Relaxed structures: Ir(111) on LaOBr(001) (matlockite structure)

The metal film is strained to fit the substrate, and the learned potential PET-MAD placed it. DFT then relaxed the substrate's upper half and the film's two nearest planes, with the rest of the film rigid.

The substrate's slab alone (24 Br, 24 La and 24 O atoms), relaxed in r2SCAN+rVV10:
72
Lattice="4.1434 8.2869 0 -8.2869 8.2869 0 0 0 33.6158" pbc="T T F"
Br -2.073 4.141 5.5
Br 2.07 4.141 5.5
Br -6.217 8.285 5.5
Br -2.073 8.285 5.5
Br 2.07 8.285 5.5
Br -2.073 12.428 5.5
La -0.002 2.07 7.087
La -4.145 6.213 7.087
La -0.002 6.213 7.087
La -4.145 10.357 7.087
La -0.002 10.357 7.087
La -4.145 14.5 7.087
O -0.002 4.142 8.278
O -2.074 6.213 8.278
O 2.07 6.213 8.278
O -4.146 8.285 8.278
O -0.002 8.285 8.278
O 4.141 8.285 8.278
O -6.217 10.357 8.278
O -2.074 10.357 8.278
O 2.07 10.357 8.278
O -4.146 12.429 8.278
O -0.002 12.429 8.278
O -2.074 14.5 8.278
La -2.074 4.142 9.472
La 2.07 4.142 9.472
La -6.217 8.285 9.472
La -2.074 8.285 9.472
La 2.07 8.285 9.472
La -2.074 12.429 9.472
Br 0 2.072 10.97
Br -4.143 6.215 10.97
Br 0 6.215 10.97
Br -4.143 10.359 10.97
Br 0 10.359 10.97
Br -4.143 14.502 10.97
Br -2.072 4.143 13.006
Br 2.072 4.143 13.006
Br -6.215 8.287 13.006
Br -2.072 8.287 13.006
Br 2.072 8.287 13.006
Br -2.072 12.43 13.006
La -0.002 2.07 14.503
La -4.145 6.213 14.503
La -0.002 6.213 14.503
La -4.145 10.357 14.503
La -0.002 10.357 14.503
La -4.145 14.5 14.503
O -0.002 4.141 15.696
O -2.074 6.213 15.696
O 2.069 6.213 15.696
O -4.146 8.285 15.696
O -0.002 8.285 15.696
O 4.141 8.285 15.696
O -6.218 10.357 15.696
O -2.074 10.357 15.696
O 2.069 10.357 15.696
O -4.146 12.428 15.696
O -0.002 12.428 15.696
O -2.074 14.5 15.696
La -2.074 4.141 16.887
La 2.069 4.141 16.887
La -6.218 8.285 16.887
La -2.074 8.285 16.887
La 2.069 8.285 16.887
La -2.074 12.428 16.887
Br -0.002 2.07 18.474
Br -4.146 6.213 18.474
Br -0.002 6.213 18.474
Br -4.146 10.356 18.474
Br -0.002 10.356 18.474
Br -4.146 14.5 18.474

The strained film alone (68 Ir atoms), relaxed in r2SCAN+rVV10:
68
Lattice="4.1434 8.2869 0 -8.2869 8.2869 0 0 0 33.6158" pbc="T T F"
Ir -0.383 2.083 20.752
Ir 1.323 4.033 20.752
Ir -1.358 4.521 20.752
Ir -4.039 5.008 20.752
Ir 0.348 6.47 20.752
Ir -2.333 6.958 20.752
Ir -5.014 7.445 20.752
Ir -7.695 7.933 20.752
Ir 2.055 8.42 20.752
Ir -0.626 8.908 20.752
Ir -3.307 9.395 20.752
Ir -5.989 9.883 20.752
Ir 1.08 10.858 20.752
Ir -1.601 11.345 20.752
Ir -4.282 11.833 20.752
Ir -2.576 13.782 20.752
Ir -5.257 14.27 20.752
Ir 1.08 2.537 22.964
Ir -1.601 3.024 22.964
Ir 0.105 4.974 22.964
Ir -2.576 5.461 22.964
Ir -5.257 5.949 22.964
Ir 1.811 6.924 22.964
Ir -0.87 7.411 22.964
Ir -3.551 7.899 22.964
Ir -6.232 8.386 22.964
Ir 3.517 8.874 22.964
Ir 0.836 9.361 22.964
Ir -1.845 9.849 22.964
Ir -4.526 10.336 22.964
Ir -0.139 11.799 22.964
Ir -2.82 12.286 22.964
Ir -5.501 12.773 22.964
Ir -3.795 14.723 22.964
Ir -0.138 3.484 25.169
Ir -2.819 3.971 25.169
Ir 1.568 5.434 25.169
Ir -1.113 5.921 25.169
Ir -3.794 6.409 25.169
Ir -6.475 6.896 25.169
Ir 3.274 7.383 25.169
Ir 0.593 7.871 25.169
Ir -2.088 8.358 25.169
Ir -4.769 8.846 25.169
Ir -7.45 9.333 25.169
Ir 2.299 9.821 25.169
Ir -0.382 10.308 25.169
Ir -3.063 10.796 25.169
Ir -5.744 11.283 25.169
Ir -1.357 12.746 25.169
Ir -4.038 13.233 25.169
Ir -0.382 2.021 27.383
Ir 1.324 3.971 27.383
Ir -1.357 4.459 27.383
Ir -4.038 4.946 27.383
Ir 0.349 6.409 27.383
Ir -2.332 6.896 27.383
Ir -5.013 7.384 27.383
Ir -7.694 7.871 27.383
Ir 2.056 8.358 27.383
Ir -0.625 8.846 27.383
Ir -3.307 9.333 27.383
Ir -5.988 9.821 27.383
Ir 1.081 10.796 27.383
Ir -1.6 11.283 27.383
Ir -4.281 11.771 27.383
Ir -2.575 13.721 27.383
Ir -5.256 14.208 27.383
